Relaxed point defects in Ca2ScSbN4 (P2/c)

Each is one defect in a periodic cell, named by the atoms that it adds and removes. Nearby atoms may have rearranged, and its site needn't be the most stable one. Unless it was free, the lattice is the bulk crystal's, which may come from another functional.

N in place of one Sc atom (Ca24N49Sb12Sc11, charge +1, atomic moments summing to 0.7 μB), loosely relaxed in r2SCAN+rVV10:
96
Lattice="9.7642 0 5.515 7.7485 -6.5427 -5.2072 7.7485 6.5427 -5.2072" pbc="T T T"
Sb 15.017 0.652 -9.095
N 15.823 -0.76 -7.761
N 13.271 -2.425 -7.71
N 13.301 0.698 -7.734
Ca 11.208 -2.452 -6.51
Ca 11.101 0.809 -6.466
Ca 11.165 4.06 -6.544
Sb 14.06 -0.873 -6.414
Ca 17.003 0.847 -6.381
Sb 19.891 -0.844 -6.333
Sc 14.002 2.409 -6.335
N 9.206 -2.399 -5.405
N 9.086 4.146 -5.305
N 8.966 -5.765 -5.195
N 14.896 -2.404 -5.166
N 9.013 0.793 -5.207
N 12.358 -0.752 -5.082
N 14.861 0.778 -5.126
N 12.269 2.432 -5.065
N 12.275 -4.121 -5.027
N 18.151 -0.752 -5.019
N 20.66 0.752 -5.045
N 18.099 2.434 -4.974
Ca 10.117 -3.991 -3.88
Sb 7.284 0.803 -3.895
Sc 7.281 3.992 -3.89
Ca 10.225 5.711 -3.864
Sc 13.1 -2.473 -3.761
Ca 10.085 -0.858 -3.821
Sb 13.097 0.847 -3.76
Ca 10.187 2.475 -3.838
Sc 13.102 4.075 -3.785
Ca 16.049 -4.046 -3.694
Sc 18.95 -2.473 -3.673
Ca 16.025 -0.827 -3.707
Sb 18.911 0.85 -3.674
Ca 16.041 2.496 -3.73
Ca 21.84 -0.866 -3.624
N 6.743 -3.351 -3.514
N 7.807 -3.97 -2.8
N 5.697 -2.759 -2.791
N 8.101 2.441 -2.616
N 11.358 -5.747 -2.471
N 13.948 -4.099 -2.487
N 8.07 -0.631 -2.461
N 5.55 0.734 -2.536
N 11.392 0.775 -2.452
N 13.927 2.438 -2.545
N 13.869 5.818 -2.459
N 11.301 -2.404 -2.389
N 13.871 -0.757 -2.446
N 19.692 -0.74 -2.39
N 17.224 0.794 -2.365
N 19.765 2.427 -2.416
N 11.331 4.147 -2.397
N 17.144 -2.426 -2.257
N 17.161 4.146 -2.293
Ca 3.413 0.837 -1.283
Ca 9.176 -2.396 -1.23
Sb 6.442 -0.732 -1.169
Ca 9.291 0.906 -1.158
Sc 6.343 2.51 -1.23
Ca 9.241 4.089 -1.177
Ca 15.056 -5.684 -1.083
Sc 12.127 -4.017 -1.143
Sb 12.149 -0.843 -1.111
Ca 15.08 0.884 -1.101
Sc 12.161 2.51 -1.121
Ca 15.073 4.084 -1.077
Sc 18.078 -3.957 -0.979
Ca 15.107 -2.398 -1
Sb 17.987 -0.878 -0.966
Sc 17.989 2.485 -1.025
N 7.128 -2.397 0.01
N 4.624 -0.795 0.039
N 12.979 -2.417 0.144
N 7.097 0.812 0.14
N 12.978 4.134 0.132
N 10.425 -0.75 0.215
N 16.262 -0.65 0.247
N 12.937 0.76 0.204
N 10.391 2.442 0.286
N 16.246 5.78 0.288
N 16.213 2.445 0.366
N 16.247 -3.971 0.749
Sb 5.354 0.905 1.446
Ca 13.984 -4.19 1.538
Sc 11.192 -2.473 1.51
Ca 14.237 -0.887 1.549
Ca 8.299 -0.812 1.493
Sb 11.224 0.872 1.539
Ca 14.129 2.444 1.576
N 11.991 -0.764 2.842
N 12.035 2.421 2.8
N 9.481 0.779 2.91
Sb 10.265 -0.857 4.156

N in place of one Sc atom (Ca24N49Sb12Sc11, charge -1, atomic moments summing to 0.7 μB), loosely relaxed in r2SCAN+rVV10:
96
Lattice="9.7642 0 5.515 7.7485 -6.5427 -5.2072 7.7485 6.5427 -5.2072" pbc="T T T"
Sb 14.919 0.698 -9.253
N 15.776 -0.739 -7.796
N 13.319 0.79 -7.766
N 13.248 -2.392 -7.719
Ca 11.189 -2.458 -6.528
Ca 11.11 0.822 -6.483
Ca 11.083 4.089 -6.476
Sb 14.069 -0.833 -6.444
Ca 16.997 0.829 -6.368
Sc 13.934 2.556 -6.368
Sb 19.881 -0.847 -6.336
N 9.2 -2.429 -5.384
N 9.032 4.131 -5.288
N 8.988 -5.796 -5.223
N 14.892 -2.393 -5.175
N 9.006 0.786 -5.21
N 12.271 -4.114 -5.057
N 12.349 -0.747 -5.107
N 14.834 0.788 -5.132
N 18.156 -0.765 -5.009
N 20.646 0.773 -5.026
N 12.255 2.413 -5.031
N 18.108 2.436 -4.965
Ca 10.206 -4.028 -3.91
Sb 7.261 0.814 -3.879
Sc 7.262 4.006 -3.896
Sc 13.107 -2.472 -3.777
Ca 10.064 -0.861 -3.818
Sb 13.088 0.85 -3.779
Ca 10.169 2.46 -3.828
Ca 16.025 2.48 -3.755
Sc 13.087 4.081 -3.77
Ca 10.171 5.72 -3.84
Ca 16.023 -4.056 -3.7
Sc 18.934 -2.495 -3.654
Ca 16.02 -0.828 -3.704
Sb 18.941 0.861 -3.669
Ca 21.833 -0.824 -3.642
N 7.679 -3.097 -3.13
N 8.112 -4.105 -2.606
N 5.52 0.795 -2.552
N 8.099 2.462 -2.611
N 11.35 -5.754 -2.459
N 13.918 -4.113 -2.522
N 13.87 -0.767 -2.46
N 13.92 2.427 -2.534
N 13.845 5.76 -2.477
N 11.297 -2.409 -2.401
N 19.704 -0.755 -2.377
N 8.057 -0.553 -2.436
N 11.38 0.765 -2.449
N 17.226 0.789 -2.367
N 19.791 2.419 -2.428
N 11.302 4.132 -2.395
N 5.38 -2.42 -2.34
N 17.146 -2.421 -2.276
N 17.154 4.121 -2.318
Sb 6.323 -0.839 -1.26
Ca 3.395 0.832 -1.306
Ca 9.229 -2.348 -1.166
Sc 6.325 2.499 -1.237
Ca 9.222 4.092 -1.177
Ca 15.02 -5.743 -1.139
Sc 12.15 -4.033 -1.135
Sb 12.163 -0.843 -1.129
Ca 9.255 0.913 -1.134
Ca 15.068 0.857 -1.106
Sc 12.147 2.506 -1.121
Ca 15.064 4.057 -1.09
Ca 15.155 -2.483 -0.965
Sb 17.981 -0.898 -0.958
Sc 17.972 2.468 -1.031
Sc 17.968 -4.025 -0.947
N 7.145 -2.409 0.034
N 12.993 -2.403 0.129
N 4.586 -0.743 0.114
N 7.062 0.796 0.121
N 12.974 4.139 0.126
N 10.444 -0.749 0.206
N 16.26 -0.654 0.247
N 12.927 0.769 0.19
N 16.233 5.694 0.249
N 16.162 -4.34 0.272
N 10.374 2.444 0.281
N 16.202 2.425 0.353
Sb 5.339 0.872 1.411
Sc 11.221 -2.499 1.513
Ca 8.273 -0.823 1.462
Sb 11.216 0.862 1.535
Ca 14.208 -4.033 1.595
Ca 14.23 -0.86 1.571
Ca 14.12 2.463 1.566
N 11.979 -0.776 2.831
N 9.49 0.748 2.839
N 12.033 2.407 2.777
Sb 10.246 -0.88 4.12

N in place of one Sc atom (Ca24N49Sb12Sc11, charge -3, atomic moments summing to 0.7 μB), loosely relaxed in r2SCAN+rVV10:
96
Lattice="9.7642 0 5.515 7.7485 -6.5427 -5.2072 7.7485 6.5427 -5.2072" pbc="T T T"
Sb 14.882 0.718 -9.317
N 15.753 -0.824 -7.803
N 13.233 0.721 -7.809
N 13.223 -2.419 -7.731
Ca 11.175 -2.458 -6.514
Sb 14.063 -0.826 -6.478
Ca 11.16 0.839 -6.487
Sc 14.17 2.586 -6.54
Ca 11.126 4.077 -6.451
Sb 19.872 -0.844 -6.349
Ca 17.016 0.832 -6.338
N 9.164 -2.419 -5.438
N 8.959 -5.827 -5.295
N 9.028 4.132 -5.295
N 14.878 -2.398 -5.176
N 9.014 0.785 -5.213
N 12.343 -0.756 -5.112
N 14.836 0.796 -5.128
N 12.23 -4.1 -5.04
N 18.161 -0.769 -5.006
N 20.645 0.781 -5.026
N 12.265 2.421 -5.039
N 18.127 2.454 -4.948
Sb 7.259 0.818 -3.884
Sc 7.26 4.018 -3.893
Ca 10.052 -4.012 -3.838
Sc 13.077 -2.463 -3.777
Ca 9.99 -0.929 -3.797
Sb 13.09 0.874 -3.826
Ca 10.177 2.456 -3.836
Ca 16.02 2.505 -3.76
Sc 13.099 4.066 -3.829
Ca 10.13 5.739 -3.829
Ca 16.007 -4.038 -3.711
Sc 18.921 -2.481 -3.668
Ca 16.001 -0.821 -3.718
Ca 21.811 -0.843 -3.652
Sb 18.95 0.875 -3.669
N 7.974 -4.676 -2.663
N 5.51 0.807 -2.562
N 8.085 2.46 -2.625
N 11.352 -5.745 -2.457
N 13.907 -4.109 -2.527
N 8.262 -3.402 -2.489
N 13.883 -0.744 -2.469
N 8.032 -0.557 -2.452
N 11.376 0.767 -2.46
N 13.92 2.437 -2.539
N 13.823 5.768 -2.472
N 5.37 -2.391 -2.376
N 11.348 -2.365 -2.363
N 19.694 -0.737 -2.386
N 17.227 0.803 -2.382
N 19.791 2.431 -2.422
N 11.29 4.142 -2.399
N 17.132 -2.403 -2.302
N 17.159 4.133 -2.325
Sb 6.316 -0.869 -1.278
Ca 3.376 0.847 -1.294
Ca 9.235 0.935 -1.151
Sc 6.301 2.502 -1.235
Ca 9.202 4.097 -1.191
Ca 14.997 -5.729 -1.144
Sc 12.151 -4.009 -1.132
Sb 12.193 -0.809 -1.134
Ca 15.072 0.872 -1.116
Sc 12.145 2.52 -1.142
Ca 15.053 4.056 -1.108
Sc 17.948 -4.016 -0.966
Ca 15.147 -2.468 -0.968
Ca 9.313 -2.23 -1.042
Sb 17.982 -0.883 -0.976
Sc 17.983 2.474 -1.023
N 12.997 -2.385 0.137
N 7.141 -2.347 0.103
N 4.562 -0.728 0.116
N 7.051 0.817 0.116
N 12.965 4.135 0.114
N 16.134 -4.297 0.233
N 10.471 -0.678 0.245
N 16.255 -0.646 0.233
N 12.946 0.794 0.181
N 16.206 5.687 0.215
N 16.202 2.429 0.342
N 10.368 2.46 0.269
Sb 5.314 0.88 1.393
Sc 11.249 -2.481 1.54
Ca 8.238 -0.79 1.489
Sb 11.213 0.881 1.523
Ca 14.226 -4.016 1.617
Ca 14.231 -0.858 1.579
Ca 14.12 2.466 1.562
N 11.986 -0.773 2.833
N 9.483 0.765 2.821
N 12.028 2.416 2.758
Sb 10.253 -0.867 4.113

Ca in place of one N atom (Ca25N47Sb12Sc12, charge +1), loosely relaxed in r2SCAN+rVV10:
96
Lattice="9.7642 0 5.515 7.7485 -6.5427 -5.2072 7.7485 6.5427 -5.2072" pbc="T T T"
Sb 15.119 0.899 -8.982
N 13.357 0.774 -7.773
N 15.793 -0.838 -7.672
N 13.216 -2.462 -7.633
Ca 11.119 -2.496 -6.473
Ca 11.182 0.841 -6.491
Ca 11.117 4.102 -6.485
Sb 14.072 -0.879 -6.414
Sc 14.076 2.491 -6.415
Sb 19.899 -0.851 -6.316
Ca 16.992 0.839 -6.35
N 9.045 -2.47 -5.275
N 9.047 0.721 -5.22
N 14.884 -2.428 -5.141
N 12.344 -0.775 -5.104
N 14.814 0.77 -5.116
N 9.03 3.907 -5.145
N 12.231 -4.161 -5.016
N 18.185 -0.757 -4.988
N 20.675 0.766 -4.996
N 12.278 2.415 -5.04
N 18.139 2.426 -4.914
Sc 7.271 -2.497 -3.862
Sb 7.331 0.831 -3.894
Ca 15.993 -4.063 -3.772
Sc 13.105 -2.495 -3.773
Ca 10.197 -0.856 -3.83
Ca 16.007 -0.79 -3.764
Sb 13.098 0.851 -3.787
Ca 10.199 2.415 -3.797
Sc 7.208 3.973 -3.813
Sc 13.094 4.041 -3.78
Ca 10.158 5.624 -3.751
Ca 10.225 -3.985 -3.698
Sc 18.964 -2.467 -3.721
Sb 18.96 0.877 -3.674
Ca 16.027 2.457 -3.731
Ca 21.85 -0.854 -3.588
N 5.704 0.754 -2.644
N 8.12 2.372 -2.56
N 8.121 -4.051 -2.516
N 13.929 -4.149 -2.505
N 5.504 -2.407 -2.467
N 8.097 -0.8 -2.549
N 13.857 -0.768 -2.475
N 13.913 2.386 -2.537
N 11.357 -5.785 -2.445
N 11.329 -2.408 -2.365
N 17.08 -2.276 -2.354
N 11.372 0.74 -2.439
N 19.791 2.427 -2.398
N 11.32 4.134 -2.389
N 13.862 5.778 -2.438
N 19.701 -0.756 -2.344
N 17.232 0.764 -2.344
N 17.098 3.989 -2.29
Ca 4.008 0.802 -1.423
Sb 6.419 -0.923 -1.209
Ca 9.244 0.813 -1.16
Sc 6.405 2.527 -1.212
Sc 12.167 -4.061 -1.084
Sc 17.692 -3.69 -1.148
Ca 9.265 -2.458 -1.105
Ca 14.972 -2.428 -1.112
Sb 12.148 -0.842 -1.125
Ca 15.073 0.823 -1.087
Sc 12.13 2.474 -1.135
Ca 14.957 3.971 -1.095
Ca 9.255 4.06 -1.148
Ca 15.125 -5.74 -1.018
Sb 17.998 -0.79 -1.034
Sc 17.999 2.381 -0.995
Sb 17.686 5.252 -0.806
N 7.163 -2.401 0.092
N 12.968 -2.41 0.135
N 4.55 -0.779 0.136
N 7.06 0.738 0.103
N 12.936 4.116 0.145
N 12.932 0.79 0.157
N 10.379 2.428 0.242
N 16.158 -4.019 0.334
N 10.43 -0.756 0.255
N 16.32 -0.765 0.293
N 16.215 2.34 0.386
N 16.009 5.466 0.368
Ca 14.176 -0.843 1.513
Sb 5.347 0.836 1.469
Sb 11.205 0.874 1.485
Ca 14.14 -4.07 1.593
Sc 11.253 -2.445 1.577
Ca 8.307 -0.792 1.56
Ca 14.108 2.485 1.554
N 12.182 -0.664 2.79
N 9.486 1.018 2.838
N 12.037 2.452 2.822
Ca 11.367 0.851 4.353

Ca in place of one N atom (Ca25N47Sb12Sc12, charge +3), loosely relaxed in r2SCAN+rVV10:
96
Lattice="9.7642 0 5.515 7.7485 -6.5427 -5.2072 7.7485 6.5427 -5.2072" pbc="T T T"
Sb 15.134 0.914 -8.981
N 13.365 0.77 -7.798
N 13.234 -2.428 -7.692
N 15.797 -0.832 -7.676
Ca 11.13 -2.49 -6.482
Ca 11.189 0.827 -6.503
Ca 11.143 4.073 -6.466
Sb 14.074 -0.877 -6.424
Ca 16.988 0.831 -6.352
Sc 14.074 2.487 -6.424
Sb 19.903 -0.859 -6.315
N 9.035 -2.475 -5.288
N 9.022 4.167 -5.283
N 9.043 0.766 -5.232
N 14.875 -2.451 -5.139
N 12.342 -0.781 -5.109
N 14.799 0.761 -5.124
N 12.19 -4.176 -5.041
N 18.189 -0.774 -4.982
N 20.666 0.761 -4.997
N 12.268 2.41 -5.038
N 18.135 2.405 -4.929
Sc 7.266 -2.483 -3.854
Sb 7.329 0.867 -3.907
Sc 7.249 4.056 -3.871
Ca 15.964 -4.083 -3.754
Sc 13.099 -2.482 -3.78
Ca 10.193 -0.83 -3.835
Ca 15.996 -0.799 -3.762
Sb 13.087 0.851 -3.778
Ca 15.995 2.422 -3.76
Ca 10.198 2.454 -3.822
Sc 13.094 4.03 -3.775
Ca 10.232 -3.946 -3.652
Sc 18.96 -2.462 -3.705
Sb 18.959 0.855 -3.677
Ca 10.194 5.64 -3.711
Ca 21.896 -0.84 -3.631
N 5.697 0.775 -2.667
N 8.098 -0.779 -2.555
N 8.129 2.421 -2.614
N 13.919 -4.139 -2.514
N 8.109 -4.028 -2.503
N 5.489 -2.386 -2.472
N 13.844 -0.758 -2.466
N 13.905 2.386 -2.516
N 11.355 -5.772 -2.44
N 11.323 -2.391 -2.354
N 17.066 -2.302 -2.357
N 11.361 0.763 -2.426
N 19.781 2.415 -2.4
N 17.07 3.983 -2.406
N 11.312 4.117 -2.368
N 13.855 5.78 -2.448
N 19.697 -0.768 -2.348
N 17.228 0.769 -2.344
Ca 4.02 0.761 -1.443
Sc 6.404 2.542 -1.255
Sb 6.426 -0.92 -1.221
Ca 9.248 0.83 -1.167
Sc 12.163 -4.067 -1.101
Sc 17.67 -3.677 -1.118
Ca 9.251 -2.447 -1.11
Ca 14.954 -2.407 -1.106
Sb 12.136 -0.84 -1.115
Ca 15.067 0.83 -1.075
Sc 12.134 2.471 -1.12
Ca 14.975 3.992 -1.11
Ca 9.243 4.06 -1.134
Sb 17.726 5.331 -1.133
Ca 15.061 -5.714 -1.009
Sb 17.992 -0.783 -1.035
Sc 17.992 2.391 -1.034
Ca 1.689 1.011 -0.926
N 7.145 -2.408 0.08
N 4.557 -0.778 0.144
N 7.055 0.761 0.082
N 12.954 -2.403 0.157
N 12.917 0.765 0.23
N 12.953 4.115 0.158
N 16.181 5.604 0.221
N 16.154 -4.005 0.335
N 10.431 -0.751 0.29
N 16.318 -0.741 0.301
N 10.358 2.395 0.33
N 16.237 2.393 0.356
Sc 11.216 -2.547 1.507
Ca 14.164 -0.857 1.533
Ca 8.234 -0.812 1.49
Sb 5.33 0.843 1.456
Sb 11.203 0.856 1.541
Ca 14.139 -4.069 1.596
Ca 14.126 2.496 1.555
N 12.02 2.385 2.871
N 11.938 -0.705 3.014
N 9.54 0.765 3.063

Ca in place of one N atom (Ca25N47Sb12Sc12, charge +5), loosely relaxed in r2SCAN+rVV10:
96
Lattice="9.7642 0 5.515 7.7485 -6.5427 -5.2072 7.7485 6.5427 -5.2072" pbc="T T T"
Sb 14.844 0.84 -8.905
N 15.77 -0.755 -7.786
N 13.245 -2.42 -7.693
N 13.215 0.759 -7.721
Ca 11.13 -2.495 -6.474
Ca 11.146 0.824 -6.474
Ca 11.155 4.063 -6.47
Sb 14.024 -0.895 -6.383
Ca 16.996 0.817 -6.381
Sc 14.033 2.49 -6.389
Sb 19.917 -0.863 -6.321
Ca 9.385 -5.429 -5.9
N 9.037 -2.504 -5.302
N 9.039 4.164 -5.285
N 14.88 -2.437 -5.164
N 9.021 0.758 -5.222
N 12.191 -4.195 -5.054
N 12.33 -0.791 -5.083
N 14.79 0.752 -5.146
N 18.191 -0.777 -5
N 20.672 0.756 -5.008
N 12.284 2.406 -5.03
N 18.133 2.402 -4.94
Sc 7.311 -2.483 -3.873
Sb 7.33 0.856 -3.905
Sc 7.276 4.013 -3.867
Ca 15.965 -4.086 -3.783
Sc 13.11 -2.474 -3.767
Ca 10.205 -0.829 -3.828
Ca 16 -0.78 -3.772
Sb 13.091 0.848 -3.759
Ca 10.214 2.437 -3.813
Ca 16.003 2.416 -3.753
Sc 13.118 4.018 -3.76
Sc 18.949 -2.447 -3.741
Sb 18.953 0.859 -3.68
Ca 10.278 5.589 -3.72
Ca 10.317 -3.899 -3.614
Ca 21.825 -0.854 -3.604
N 5.698 0.761 -2.656
N 8.121 -4.179 -2.647
N 8.105 -0.811 -2.557
N 8.137 2.421 -2.611
N 11.366 -5.779 -2.463
N 13.932 -4.135 -2.518
N 5.511 -2.421 -2.496
N 13.857 -0.765 -2.455
N 13.926 2.391 -2.501
N 17.051 -2.291 -2.378
N 19.687 -0.775 -2.352
N 11.377 0.76 -2.417
N 19.775 2.415 -2.405
N 17.069 4.002 -2.378
N 11.328 4.104 -2.362
N 13.873 5.762 -2.449
N 11.341 -2.381 -2.333
N 17.229 0.776 -2.342
Ca 3.948 0.745 -1.483
Sc 6.392 2.515 -1.256
Sc 17.716 -3.676 -1.216
Sb 6.419 -0.928 -1.231
Ca 9.262 0.818 -1.162
Sb 17.823 5.361 -1.171
Ca 15.059 -5.725 -1.058
Sc 12.181 -4.077 -1.097
Ca 9.266 -2.46 -1.107
Ca 14.961 -2.41 -1.126
Sb 12.147 -0.838 -1.095
Ca 15.072 0.829 -1.066
Sc 12.146 2.456 -1.106
Ca 15 4.011 -1.09
Ca 9.247 4.06 -1.148
Sb 17.986 -0.78 -1.048
Sc 17.994 2.404 -1.031
N 7.157 -2.436 0.051
N 4.58 -0.784 0.128
N 7.067 0.751 0.073
N 12.978 -2.422 0.167
N 12.97 4.114 0.166
N 10.444 -0.766 0.293
N 16.314 -0.789 0.288
N 12.921 0.76 0.256
N 10.371 2.399 0.331
N 16.343 5.781 0.322
N 16.305 -4.21 0.382
N 16.228 2.41 0.363
Sb 5.345 0.838 1.435
Sc 11.218 -2.555 1.494
Ca 14.183 -0.865 1.529
Ca 8.244 -0.822 1.478
Ca 14.111 -4.067 1.59
Sb 11.2 0.855 1.575
Ca 14.119 2.488 1.564
N 11.982 2.357 2.94
N 11.938 -0.687 3.046
N 9.548 0.753 3.044

Ca in place of one N atom (Ca25N47Sb12Sc12, charge -1), loosely relaxed in r2SCAN+rVV10:
96
Lattice="9.7642 0 5.515 7.7485 -6.5427 -5.2072 7.7485 6.5427 -5.2072" pbc="T T T"
Sb 15.065 0.955 -9.025
N 13.34 0.792 -7.751
N 15.801 -0.821 -7.695
N 13.217 -2.44 -7.612
Ca 11.17 0.84 -6.48
Ca 11.137 -2.442 -6.407
Sb 14.089 -0.858 -6.418
Ca 16.998 0.841 -6.365
Sc 14.099 2.505 -6.411
Ca 11.159 4.033 -6.421
Sb 19.879 -0.849 -6.303
N 9.026 -2.375 -5.202
N 14.899 -2.412 -5.151
N 9.022 0.745 -5.2
N 12.361 -0.746 -5.096
N 14.851 0.78 -5.111
N 9.016 3.882 -5.096
N 12.305 -4.16 -5.004
N 18.173 -0.763 -4.985
N 20.651 0.77 -4.969
N 12.299 2.405 -5.027
N 18.126 2.408 -4.92
Sb 7.273 0.843 -3.877
Ca 10.205 -4.012 -3.787
Sc 7.263 -2.456 -3.839
Sc 13.121 -2.513 -3.78
Ca 10.179 -0.836 -3.816
Ca 16.035 -0.803 -3.753
Sb 13.123 0.86 -3.808
Ca 10.193 2.419 -3.787
Sc 7.188 3.979 -3.782
Sc 13.128 4.069 -3.777
Ca 10.149 5.663 -3.813
Ca 16.013 -4.051 -3.73
Sb 18.941 0.878 -3.66
Ca 16.057 2.491 -3.722
Sc 18.975 -2.481 -3.641
Ca 21.833 -0.857 -3.565
N 5.62 0.776 -2.583
N 8.081 2.377 -2.568
N 13.943 2.413 -2.554
N 11.355 -5.786 -2.454
N 8.138 -4.055 -2.529
N 13.894 -4.128 -2.49
N 8.051 -0.766 -2.544
N 13.9 -0.787 -2.515
N 11.4 0.737 -2.478
N 5.538 -2.407 -2.42
N 11.321 -2.444 -2.436
N 19.765 2.393 -2.384
N 11.321 4.159 -2.428
N 13.86 5.777 -2.403
N 19.837 -3.853 -2.268
N 17.108 -2.292 -2.302
N 19.692 -0.727 -2.338
N 17.21 0.769 -2.33
N 17.113 4.02 -2.246
Ca 3.891 0.786 -1.295
Sb 6.395 -0.896 -1.176
Sb 12.187 -0.913 -1.247
Ca 9.176 0.822 -1.225
Sc 6.374 2.522 -1.186
Sc 12.157 2.526 -1.21
Ca 9.248 4.091 -1.175
Sc 12.144 -4.06 -1.08
Sc 17.722 -3.756 -1.05
Ca 9.26 -2.477 -1.126
Ca 15.003 -2.459 -1.099
Ca 15.079 0.826 -1.109
Ca 14.981 3.994 -1.062
Sb 17.995 -0.8 -1.002
Sc 17.992 2.387 -0.978
Ca 15.057 -5.712 -0.946
Sb 17.714 5.267 -0.709
N 10.434 -0.808 0.048
N 12.982 0.769 -0.008
N 7.187 -2.38 0.108
N 12.976 -2.408 0.084
N 7.093 0.75 0.13
N 10.344 2.475 0.082
N 12.938 4.109 0.145
N 4.613 -0.779 0.171
N 16.287 -0.743 0.305
N 16.108 -3.962 0.447
N 16.17 2.351 0.403
N 16.018 5.493 0.416
Sb 11.195 0.863 1.052
Ca 14.166 -0.845 1.536
Sb 5.38 0.843 1.502
Ca 14.11 -4.026 1.633
Sc 11.304 -2.404 1.645
Ca 8.35 -0.732 1.626
Ca 14.057 2.474 1.602
N 12.34 -1.032 2.841
N 9.162 1.133 3.045
Ca 11.285 0.742 3.573

Ca in place of one N atom (Ca25N47Sb12Sc12, charge +2, atomic moments summing to 0.7 μB), loosely relaxed in r2SCAN+rVV10:
96
Lattice="9.7642 0 5.515 7.7485 -6.5427 -5.2072 7.7485 6.5427 -5.2072" pbc="T T T"
Sb 15.129 0.915 -8.979
N 13.363 0.775 -7.786
N 13.222 -2.444 -7.661
N 15.795 -0.829 -7.677
Ca 11.125 -2.488 -6.474
Ca 11.187 0.838 -6.499
Ca 11.123 4.1 -6.483
Sb 14.074 -0.876 -6.42
Ca 16.988 0.839 -6.351
Sc 14.072 2.494 -6.421
Sb 19.9 -0.853 -6.317
N 9.039 -2.459 -5.28
N 9.043 0.751 -5.227
N 9.025 4.03 -5.211
N 14.883 -2.437 -5.138
N 12.346 -0.772 -5.108
N 14.804 0.767 -5.12
N 12.222 -4.156 -5.022
N 18.187 -0.762 -4.986
N 20.667 0.767 -4.998
N 12.272 2.418 -5.042
N 18.135 2.421 -4.921
Sc 7.266 -2.484 -3.855
Sb 7.326 0.852 -3.898
Ca 15.985 -4.078 -3.753
Sc 13.104 -2.486 -3.775
Ca 10.196 -0.839 -3.835
Ca 16.002 -0.794 -3.762
Sb 13.088 0.856 -3.781
Ca 10.193 2.444 -3.816
Sc 7.22 4.015 -3.834
Sc 13.093 4.038 -3.779
Ca 10.229 -3.963 -3.685
Sc 18.96 -2.463 -3.713
Sb 18.958 0.872 -3.676
Ca 16.007 2.437 -3.749
Ca 10.177 5.641 -3.731
Ca 21.869 -0.844 -3.608
N 5.698 0.765 -2.65
N 8.098 -0.784 -2.554
N 8.121 2.402 -2.587
N 13.925 -4.14 -2.505
N 8.119 -4.039 -2.514
N 5.496 -2.397 -2.471
N 13.852 -0.762 -2.472
N 13.908 2.387 -2.529
N 11.353 -5.774 -2.442
N 11.323 -2.396 -2.363
N 17.075 -2.289 -2.352
N 11.358 0.757 -2.436
N 19.784 2.426 -2.401
N 11.312 4.131 -2.382
N 13.86 5.781 -2.443
N 19.699 -0.759 -2.347
N 17.227 0.77 -2.344
N 17.077 3.988 -2.35
Ca 4.018 0.801 -1.42
Sb 6.422 -0.921 -1.217
Ca 9.241 0.826 -1.164
Sc 6.404 2.54 -1.226
Sc 12.163 -4.058 -1.093
Sc 17.687 -3.677 -1.123
Ca 9.258 -2.449 -1.111
Ca 14.964 -2.415 -1.105
Sb 12.143 -0.838 -1.128
Ca 15.065 0.827 -1.079
Ca 1.632 0.906 -1.088
Sc 12.127 2.475 -1.13
Ca 14.949 3.977 -1.105
Ca 9.248 4.064 -1.14
Ca 15.09 -5.721 -1.013
Sb 17.996 -0.784 -1.035
Sc 17.994 2.38 -1.018
Sb 17.674 5.273 -0.954
N 7.155 -2.404 0.085
N 12.96 -2.404 0.143
N 4.554 -0.774 0.139
N 7.055 0.752 0.094
N 12.922 0.781 0.185
N 12.94 4.117 0.154
N 16.159 -4.012 0.337
N 10.43 -0.749 0.268
N 16.319 -0.748 0.298
N 10.367 2.415 0.283
N 16.066 5.53 0.297
N 16.225 2.369 0.371
Sc 11.235 -2.488 1.541
Ca 8.268 -0.802 1.52
Ca 14.157 -0.844 1.53
Sb 5.339 0.846 1.469
Sb 11.209 0.865 1.507
Ca 14.141 -4.068 1.592
Ca 14.115 2.489 1.555
N 12.03 2.425 2.844
N 12.092 -0.685 2.867
N 9.499 0.907 2.933
